Relaxed structures: Fm-3m LaS(100) on Pm-3m PdCu3(100)

4 cells of LaS(100) on 5 of PdCu3(100), with [01-1] along [012]; the film is strained by −1.2% and −1.2% in the plane and +0.6% along its normal. The learned potential PET-MAD placed the film on the substrate, for up to three pairs of terminations. DFT then relaxed up to 6 Å on each side of the interface, with the rest of the substrate held and the rest of the film rigid, and the same atoms of each slab alone.

The interface (60 Cu, 16 La, 20 Pd and 16 S atoms), relaxed in r2SCAN+rVV10:
112
Lattice="3.6652 7.3305 0 -7.3305 3.6652 0 0 0 38.4" pbc="T T F"
Cu -0.005 1.832 7.032
Cu -5.502 3.663 7.032
Cu -1.836 3.663 7.032
Cu 1.829 3.663 7.032
Cu -3.67 5.497 7.032
Cu -0.005 5.497 7.032
Cu -1.836 7.328 7.032
Cu 1.829 7.328 7.032
Cu -3.67 9.162 7.032
Cu -0.005 9.162 7.032
Cu -1.837 1.832 8.806
Pd -3.669 3.664 8.798
Pd -0.004 3.664 8.798
Cu -5.502 5.497 8.806
Cu -1.837 5.497 8.806
Cu 1.828 5.497 8.806
Pd -3.669 7.33 8.798
Pd -0.004 7.33 8.798
Pd 3.662 7.33 8.798
Cu -1.837 9.162 8.806
Cu -0.009 1.832 10.626
Cu -5.5 3.663 10.626
Cu -1.835 3.664 10.626
Cu 1.83 3.664 10.626
Cu -3.674 5.497 10.626
Cu -0.009 5.498 10.626
Cu -1.835 7.329 10.626
Cu 1.83 7.329 10.626
Cu -3.674 9.163 10.626
Cu -0.009 9.163 10.626
Pd 0 0 12.431
Cu -1.833 1.833 12.431
Pd -3.665 3.665 12.431
Pd 0 3.665 12.431
Cu -5.498 5.498 12.431
Cu -1.833 5.498 12.431
Cu 1.833 5.498 12.431
Pd -3.665 7.33 12.431
Pd 0 7.33 12.431
Cu -1.833 9.163 12.431
Cu -3.665 1.833 14.263
Cu 0 1.833 14.263
Cu -5.498 3.665 14.263
Cu -1.833 3.665 14.263
Cu 1.833 3.665 14.263
Cu -3.665 5.498 14.263
Cu 0 5.498 14.263
Cu -1.833 7.331 14.263
Cu 1.833 7.33 14.263
Cu -3.665 9.163 14.263
Pd -0.003 0.002 16.068
Cu -1.83 1.836 16.076
Pd -3.67 3.665 16.09
Pd 0.002 3.663 16.08
Cu -5.499 5.494 16.067
Cu -1.835 5.502 16.065
Cu 1.831 5.495 16.09
Pd -3.659 7.335 16.077
Pd 0.002 7.327 16.071
Cu -1.83 9.162 16.074
Cu 0.006 1.793 17.939
Cu 1.812 3.624 17.876
Cu -5.549 3.685 17.906
Cu -1.801 3.678 17.878
Cu -3.653 5.528 17.894
Cu -0.035 5.545 17.904
Cu -1.817 7.319 17.938
Cu 1.862 7.345 17.905
Cu -0.009 9.121 17.879
Cu -3.636 9.169 17.886
Cu 1.83 5.482 19.445
Cu -1.843 1.838 19.549
Pd -3.661 3.668 19.635
Cu -5.506 5.498 19.638
Cu -1.818 9.17 19.575
Cu -1.823 5.495 19.657
Pd 0.002 3.678 19.759
Pd -3.687 7.343 19.765
Pd 0.039 7.343 19.877
Pd -3.677 10.94 19.938
La -0.38 2.021 22.118
La -2.231 7.482 22.122
La -4.068 3.802 22.172
La 1.415 5.624 22.177
S 0.529 8.373 22.634
S -3.177 10.251 22.587
S -1.337 4.75 22.698
S -4.968 6.548 22.694
S -0.404 1.985 25.325
S -4.072 3.81 25.346
S 1.431 5.647 25.327
S -2.236 7.489 25.327
La -1.322 4.736 25.534
La -4.984 6.563 25.532
La 0.514 8.394 25.514
La -3.156 10.235 25.503
La -0.403 1.984 28.393
La -4.069 3.817 28.393
S -1.321 4.733 28.385
La 1.429 5.649 28.393
S -4.986 6.565 28.385
La -2.236 7.482 28.393
S 0.512 8.398 28.385
S -3.154 10.23 28.385
La -1.321 4.733 31.204
La -4.986 6.566 31.204
La 0.512 8.398 31.204
La -3.154 10.231 31.204
S -0.404 1.984 31.457
S -4.069 3.816 31.457
S 1.429 5.649 31.457
S -2.236 7.481 31.457

The strained slab of Fm-3m LaS(100) alone (16 La and 16 S atoms), relaxed in r2SCAN+rVV10:
32
Lattice="3.6652 7.3305 0 -7.3305 3.6652 0 0 0 22.4" pbc="T T F"
S -1.317 4.733 6.687
S -4.983 6.565 6.688
S 0.515 8.398 6.688
S -3.15 10.23 6.687
La -0.401 1.984 6.96
La -4.066 3.816 6.96
La 1.432 5.649 6.96
La -2.234 7.481 6.961
S -0.401 1.982 9.76
S -4.066 3.815 9.76
La -1.317 4.731 9.751
S 1.432 5.647 9.76
La -4.982 6.564 9.751
S -2.233 7.48 9.761
La 0.516 8.396 9.751
La -3.15 10.229 9.751
La -0.4 1.98 12.667
La -4.065 3.812 12.667
S -1.317 4.728 12.659
La 1.433 5.645 12.667
S -4.982 6.561 12.659
La -2.232 7.478 12.667
S 0.515 8.393 12.659
S -3.15 10.226 12.659
La -1.317 4.729 15.478
La -4.982 6.561 15.478
La 0.516 8.394 15.478
La -3.15 10.227 15.478
S -0.4 1.979 15.731
S -4.065 3.812 15.731
S 1.433 5.644 15.731
S -2.232 7.477 15.731

The interface (60 Cu, 16 La, 20 Pd and 16 S atoms), relaxed in r2SCAN+rVV10:
112
Lattice="3.6652 7.3305 0 -7.3305 3.6652 0 0 0 38.4" pbc="T T F"
Pd -3.668 3.664 7.051
Pd -0.002 3.664 7.051
Pd -3.668 7.33 7.051
Pd -0.002 7.33 7.051
Pd 3.663 7.33 7.051
Cu -1.833 1.831 7.212
Cu -5.498 5.496 7.212
Cu -1.833 5.496 7.212
Cu 1.832 5.496 7.212
Cu -1.833 9.161 7.212
Cu -3.664 1.832 8.892
Cu 0.002 1.832 8.892
Cu -5.499 3.663 8.892
Cu -1.834 3.663 8.892
Cu 1.831 3.663 8.892
Cu -3.664 5.497 8.892
Cu 0.002 5.497 8.892
Cu -1.834 7.328 8.892
Cu 1.831 7.328 8.892
Cu -3.664 9.162 8.892
Pd 0 -0.001 10.714
Cu -1.834 1.832 10.719
Pd -3.665 3.665 10.714
Pd 0 3.665 10.714
Cu -5.499 5.497 10.719
Cu -1.834 5.497 10.719
Cu 1.831 5.497 10.719
Pd -3.665 7.33 10.714
Pd 0 7.33 10.714
Cu -1.834 9.162 10.719
Cu -3.665 1.833 12.52
Cu 0 1.833 12.52
Cu -5.498 3.665 12.52
Cu -1.833 3.665 12.52
Cu 1.833 3.665 12.52
Cu -3.665 5.498 12.52
Cu 0 5.498 12.52
Cu -1.833 7.331 12.52
Cu 1.833 7.33 12.52
Cu -3.665 9.163 12.52
Pd 0 0 14.353
Cu -1.833 1.833 14.353
Pd -3.665 3.665 14.353
Pd 0 3.665 14.353
Cu -5.498 5.498 14.353
Cu -1.833 5.498 14.353
Cu 1.833 5.498 14.353
Pd -3.665 7.33 14.353
Pd 0 7.33 14.353
Cu -1.833 9.163 14.353
Cu -3.663 1.836 16.152
Cu -0.002 1.829 16.159
Cu -5.499 3.668 16.169
Cu -1.824 3.666 16.153
Cu -3.658 5.518 16.174
Cu -0.005 5.487 16.172
Cu -5.491 7.332 16.181
Cu -1.842 7.335 16.162
Cu 1.832 7.337 16.161
Cu -3.662 9.168 16.17
Cu 1.84 5.489 17.943
Pd -0.019 0.018 18.008
Cu -1.826 1.836 18.019
Pd -0.027 3.621 18.012
Pd -3.628 3.659 17.966
Cu -5.485 5.517 17.95
Cu -1.839 5.512 17.983
Pd -0.013 7.356 17.97
Cu -1.842 9.165 17.98
Pd -3.633 7.367 18.055
Cu -5.476 3.675 19.637
Cu 0.012 5.502 19.636
Cu -3.689 5.485 19.737
Cu 1.799 7.308 19.737
Cu -3.671 1.852 19.762
Cu 1.826 3.689 19.76
Cu 0.058 1.825 19.881
Cu -1.846 3.682 19.858
Cu -1.784 7.342 19.881
Cu -3.688 9.201 19.87
La -1.901 1.392 22.304
La -5.517 3.217 22.326
La -0.023 5.05 22.333
La -3.733 6.886 22.374
S 0.847 2.287 22.619
S 2.729 5.969 22.627
S -0.999 7.791 22.629
S -2.76 4.146 22.653
S -1.881 1.386 25.354
S -5.537 3.223 25.367
S -0.038 5.055 25.37
S -3.715 6.886 25.38
La 0.866 2.301 25.525
La -2.786 4.138 25.534
La 2.71 5.973 25.527
La -0.965 7.801 25.528
La -1.875 1.39 28.4
S 0.872 2.305 28.392
La -5.541 3.222 28.4
S -2.793 4.138 28.392
La -0.043 5.055 28.4
S 2.705 5.971 28.392
La -3.708 6.887 28.4
S -0.96 7.803 28.392
La 0.872 2.306 31.212
La -2.793 4.139 31.212
La 2.705 5.971 31.212
La -0.96 7.804 31.212
S -1.876 1.389 31.465
S -5.541 3.222 31.465
S -0.043 5.054 31.465
S -3.708 6.887 31.465
